Relaxed structures: Fm-3m Co2FeAl(100) on C2/m Sr2Ru3O10(10-1)

4 cells of Co2FeAl(100) on 1 of Sr2Ru3O10(10-1), with [001] along [010]; the film is strained by +0.8% and −2.0% in the plane and +0.7% along its normal. The learned potential PET-MAD placed the film on the substrate, for up to three pairs of terminations. DFT then relaxed up to 6 Å on each side of the interface, with the rest of the substrate held and the rest of the film rigid, and the same atoms of each slab alone.

The interface (20 Al, 40 Co, 20 Fe, 40 O, 12 Ru and 8 Sr atoms), relaxed in r2SCAN+rVV10:
140
Lattice="5.5284 0 0 0 11.3748 0 0 0 40.32" pbc="T T F"
O 1.317 9.154 7.383
O 4.175 9.156 7.401
O 2.761 2.004 8.002
O 5.525 1.703 8.101
O 2.791 7.199 8.431
Ru 2.736 8.97 8.418
Ru 1.281 3.071 8.567
Ru 4.236 3.07 8.572
O 2.758 4.289 8.608
O 5.522 4.515 8.659
Sr 5.494 7.054 8.651
Sr 5.504 10.698 8.899
O 2.778 10.656 9.134
O 1.39 8.709 9.942
O 4.138 8.725 9.961
O 1.419 2.643 10.389
O 4.105 2.638 10.393
O 0.006 0.527 11.044
O 2.771 6.546 11.114
O 0 6.797 11.171
Sr 2.757 0.233 11.579
Ru 5.527 2.252 11.681
Ru 1.505 7.922 11.667
Ru 4.027 7.926 11.667
Sr 2.758 4.155 11.911
O 0.003 4.02 12.197
O 0.002 8.993 12.224
O 2.768 9.259 12.303
O 1.372 1.87 12.952
O 4.156 1.87 12.952
O 1.392 7.171 13.471
O 4.136 7.171 13.471
Sr 0.014 5.295 14.242
O 2.867 5.118 14.264
O 5.501 11.369 14.44
O 2.683 0.181 14.523
Sr 5.5 8.86 14.68
Ru 4.201 1.389 14.753
Ru 1.183 1.46 14.815
Ru 2.724 6.802 15.002
O 2.703 2.598 15.11
O 5.432 2.929 15.106
O 2.971 8.594 15.218
O 1.341 6.613 16.23
O 4.026 6.265 16.342
O 4.021 1.04 16.682
O 1.207 1.209 16.781
O 0.015 10.188 16.788
Sr 2.647 10.302 16.841
Sr 3.973 3.591 16.974
Ru 5.392 0.348 17.735
O 2.691 4.985 18.436
O 5.477 5.233 18.362
Ru 1.467 6.586 18.37
Ru 3.972 6.592 18.39
O 5.481 7.931 18.404
O 2.713 8.147 18.352
O 4.712 2.121 18.9
O 4.066 10.801 18.977
O 1.324 11.023 18.986
Al 2.71 10.874 20.114
Al 2.769 5.064 20.23
Al 0 8.107 20.18
Fe 3.032 2.256 20.326
Al 0.144 2.353 20.33
Fe 0.006 5.14 20.269
Fe 2.765 8.047 20.281
Fe 5.494 10.843 20.395
Co 1.396 6.588 21.578
Co 4.165 6.587 21.588
Co 1.459 0.924 21.748
Co 1.444 3.74 21.689
Co 4.195 3.764 21.728
Co 1.411 9.417 21.703
Co 4.147 9.412 21.728
Co 4.173 0.888 21.803
Al 0.046 5.188 23.112
Fe 2.798 5.187 23.122
Fe 0.022 7.994 23.116
Al 2.783 7.976 23.123
Fe 0.043 2.322 23.162
Al 2.8 2.345 23.177
Al 0.047 10.836 23.16
Fe 2.793 10.837 23.152
Co 1.41 6.586 24.549
Co 4.178 6.585 24.546
Co 1.417 0.899 24.57
Co 4.181 0.895 24.574
Co 1.413 3.761 24.554
Co 4.186 3.765 24.557
Co 1.413 9.413 24.56
Co 4.173 9.414 24.559
Al 0.032 2.321 25.978
Fe 2.796 2.321 25.978
Fe 0.032 5.165 25.978
Al 2.796 5.165 25.978
Al 0.032 8.009 25.978
Fe 2.796 8.009 25.978
Fe 0.032 10.852 25.978
Al 2.796 10.852 25.978
Co 1.414 0.899 27.399
Co 4.178 0.899 27.399
Co 1.414 3.743 27.399
Co 4.178 3.743 27.399
Co 1.414 6.587 27.399
Co 4.178 6.587 27.399
Co 1.414 9.431 27.399
Co 4.178 9.431 27.399
Fe 0.032 2.321 28.82
Al 2.796 2.321 28.82
Al 0.032 5.165 28.82
Fe 2.796 5.165 28.82
Fe 0.032 8.009 28.82
Al 2.796 8.009 28.82
Al 0.032 10.852 28.82
Fe 2.796 10.852 28.82
Co 1.414 0.899 30.241
Co 4.178 0.899 30.241
Co 1.414 3.743 30.241
Co 4.178 3.743 30.241
Co 1.414 6.587 30.241
Co 4.178 6.587 30.241
Co 1.414 9.431 30.241
Co 4.178 9.431 30.241
Al 0.032 2.321 31.661
Fe 2.796 2.321 31.661
Fe 0.032 5.165 31.661
Al 2.796 5.165 31.661
Al 0.032 8.009 31.661
Fe 2.796 8.009 31.661
Fe 0.032 10.852 31.661
Al 2.796 10.852 31.661
Co 1.414 0.899 33.082
Co 4.178 0.899 33.082
Co 1.414 3.743 33.082
Co 4.178 3.743 33.082
Co 1.414 6.587 33.082
Co 4.178 6.587 33.082
Co 1.414 9.431 33.082
Co 4.178 9.431 33.082

The strained slab of Fm-3m Co2FeAl(100) alone (20 Al, 40 Co and 20 Fe atoms), relaxed in r2SCAN+rVV10:
80
Lattice="5.5284 0 0 0 11.3748 0 0 0 25.92" pbc="T T F"
Al 5.467 2.382 6.537
Al 2.702 5.226 6.537
Al 5.467 8.07 6.537
Al 2.702 10.914 6.537
Fe 2.702 2.382 6.643
Fe 5.466 5.226 6.643
Fe 2.702 8.07 6.643
Fe 5.466 10.913 6.643
Co 1.32 0.96 7.92
Co 4.085 0.961 7.92
Co 1.32 3.804 7.92
Co 4.084 3.804 7.92
Co 1.32 6.648 7.92
Co 4.085 6.648 7.92
Co 1.32 9.492 7.92
Co 4.084 9.492 7.92
Al 2.702 2.382 9.415
Fe 5.466 2.382 9.424
Fe 2.702 5.226 9.424
Al 5.466 5.226 9.415
Al 2.702 8.07 9.415
Fe 5.466 8.07 9.424
Fe 2.702 10.913 9.424
Al 5.466 10.913 9.415
Co 1.32 0.96 10.815
Co 4.084 0.961 10.815
Co 1.32 3.804 10.815
Co 4.084 3.804 10.815
Co 1.32 6.648 10.815
Co 4.084 6.648 10.815
Co 1.32 9.492 10.815
Co 4.084 9.492 10.815
Fe 2.702 2.382 12.25
Al 5.466 2.382 12.25
Al 2.702 5.226 12.25
Fe 5.466 5.226 12.25
Fe 2.702 8.07 12.25
Al 5.466 8.07 12.25
Al 2.702 10.913 12.25
Fe 5.466 10.913 12.25
Co 1.32 0.961 13.67
Co 4.084 0.961 13.67
Co 1.32 3.804 13.67
Co 4.084 3.804 13.67
Co 1.32 6.648 13.67
Co 4.084 6.648 13.67
Co 1.32 9.492 13.67
Co 4.084 9.492 13.67
Al 2.702 2.382 15.091
Fe 5.466 2.382 15.091
Fe 2.702 5.226 15.091
Al 5.466 5.226 15.091
Al 2.702 8.07 15.091
Fe 5.466 8.07 15.091
Fe 2.702 10.913 15.091
Al 5.466 10.913 15.091
Co 1.32 0.961 16.512
Co 4.084 0.961 16.512
Co 1.32 3.804 16.512
Co 4.084 3.804 16.512
Co 1.32 6.648 16.512
Co 4.084 6.648 16.512
Co 1.32 9.492 16.512
Co 4.084 9.492 16.512
Fe 2.702 2.382 17.933
Al 5.466 2.382 17.933
Al 2.702 5.226 17.933
Fe 5.466 5.226 17.933
Fe 2.702 8.07 17.933
Al 5.466 8.07 17.933
Al 2.702 10.913 17.933
Fe 5.466 10.913 17.933
Co 1.32 0.961 19.353
Co 4.084 0.961 19.353
Co 1.32 3.804 19.353
Co 4.084 3.804 19.353
Co 1.32 6.648 19.353
Co 4.084 6.648 19.353
Co 1.32 9.492 19.353
Co 4.084 9.492 19.353

The interface (20 Al, 40 Co, 20 Fe, 40 O, 12 Ru and 8 Sr atoms), relaxed in r2SCAN+rVV10:
140
Lattice="5.5284 0 0 0 11.3748 0 0 0 40.32" pbc="T T F"
O 0.613 4.3 7.263
O 3.447 7.926 7.62
O 1.053 9.092 7.689
O 2.688 2.448 8.024
O 5.422 1.947 8.219
Ru 1.217 3.416 8.665
Ru 2.626 9.055 8.662
Sr 5.455 6.974 8.77
O 2.915 10.817 8.8
Ru 4.226 3.266 8.853
Sr 5.475 10.926 8.948
O 2.695 4.511 9.159
O 5.306 4.612 9.557
O 1.42 8.722 10.029
O 4.057 8.768 9.995
O 1.304 2.631 10.419
O 3.989 2.463 10.549
O 0.052 0.467 11.191
O 2.792 6.603 11.204
O 0.03 6.885 11.265
Sr 2.754 0.282 11.736
Ru 5.518 2.23 11.792
Ru 1.536 7.942 11.837
Ru 4.057 7.974 11.794
Sr 2.712 4.22 11.893
O 5.498 4 12.277
O 0.021 9.052 12.31
O 2.785 9.304 12.399
O 1.372 1.87 13.059
O 4.156 1.87 13.059
O 1.392 7.171 13.578
O 4.136 7.171 13.578
O 2.79 5.134 14.296
Sr 0.007 5.24 14.321
O 2.755 0.217 14.767
Sr 5.511 8.836 14.761
O 5.475 11.361 14.834
Ru 1.259 1.451 14.927
Ru 4.292 1.507 14.959
Ru 2.826 6.846 15.021
O 2.769 2.655 15.13
O 0.076 2.989 15.25
O 2.615 8.643 15.411
O 4.428 6.684 16.115
O 1.676 6.2 16.428
O 4.121 1.465 16.942
O 1.268 1.203 16.957
Sr 1.868 3.6 17.101
Sr 2.604 10.489 17.079
Ru 4.45 6.598 18.041
Ru 5.316 0.854 18.156
O 3.334 5.046 18.375
Ru 1.952 6.538 18.405
O 0.448 7.807 18.369
O 3.223 8.177 18.356
O 0.443 5.16 18.475
O 0.574 10.565 18.644
O 3.471 0.373 19.091
O 2.099 2.998 19.63
Al 3.405 1.862 20.139
O 4.503 6.671 20.052
Al 0.512 4.871 20.249
Al 3.274 8.021 20.208
Fe 0.571 1.971 20.405
Fe 3.287 4.843 20.372
Fe 0.59 7.843 20.409
Al 0.594 10.576 20.413
Fe 3.346 10.664 20.608
Co 4.704 3.442 21.711
Co 1.936 6.323 21.689
Co 1.958 3.459 21.772
Co 1.96 9.173 21.839
Co 1.942 0.647 21.897
Co 4.748 0.66 21.889
Co 4.711 6.288 21.924
Co 4.724 9.189 21.862
Fe 0.573 4.883 23.246
Al 3.317 4.877 23.25
Al 0.57 2.089 23.294
Fe 3.332 2.072 23.271
Al 0.584 7.735 23.276
Fe 3.329 7.731 23.275
Fe 0.575 10.59 23.311
Al 3.336 10.589 23.317
Co 1.952 0.644 24.705
Co 4.719 0.645 24.699
Co 1.954 3.485 24.692
Co 4.714 3.486 24.687
Co 1.95 6.309 24.679
Co 4.715 6.309 24.68
Co 1.951 9.157 24.697
Co 4.717 9.155 24.696
Fe 0.57 2.056 26.116
Al 3.334 2.056 26.116
Al 0.57 4.899 26.116
Fe 3.334 4.899 26.116
Fe 0.57 7.743 26.116
Al 3.334 7.743 26.116
Al 0.57 10.587 26.116
Fe 3.334 10.587 26.116
Co 1.952 0.634 27.537
Co 4.716 0.634 27.537
Co 1.952 3.478 27.537
Co 4.716 3.478 27.537
Co 1.952 6.321 27.537
Co 4.716 6.321 27.537
Co 1.952 9.165 27.537
Co 4.716 9.165 27.537
Al 0.57 2.056 28.957
Fe 3.334 2.056 28.957
Fe 0.57 4.899 28.957
Al 3.334 4.899 28.957
Al 0.57 7.743 28.957
Fe 3.334 7.743 28.957
Fe 0.57 10.587 28.957
Al 3.334 10.587 28.957
Co 1.952 0.634 30.378
Co 4.716 0.634 30.378
Co 1.952 3.478 30.378
Co 4.716 3.478 30.378
Co 1.952 6.321 30.378
Co 4.716 6.321 30.378
Co 1.952 9.165 30.378
Co 4.716 9.165 30.378
Fe 0.57 2.056 31.799
Al 3.334 2.056 31.799
Al 0.57 4.899 31.799
Fe 3.334 4.899 31.799
Fe 0.57 7.743 31.799
Al 3.334 7.743 31.799
Al 0.57 10.587 31.799
Fe 3.334 10.587 31.799
Co 1.952 0.634 33.22
Co 4.716 0.634 33.22
Co 1.952 3.478 33.22
Co 4.716 3.478 33.22
Co 1.952 6.321 33.22
Co 4.716 6.321 33.22
Co 1.952 9.165 33.22
Co 4.716 9.165 33.22
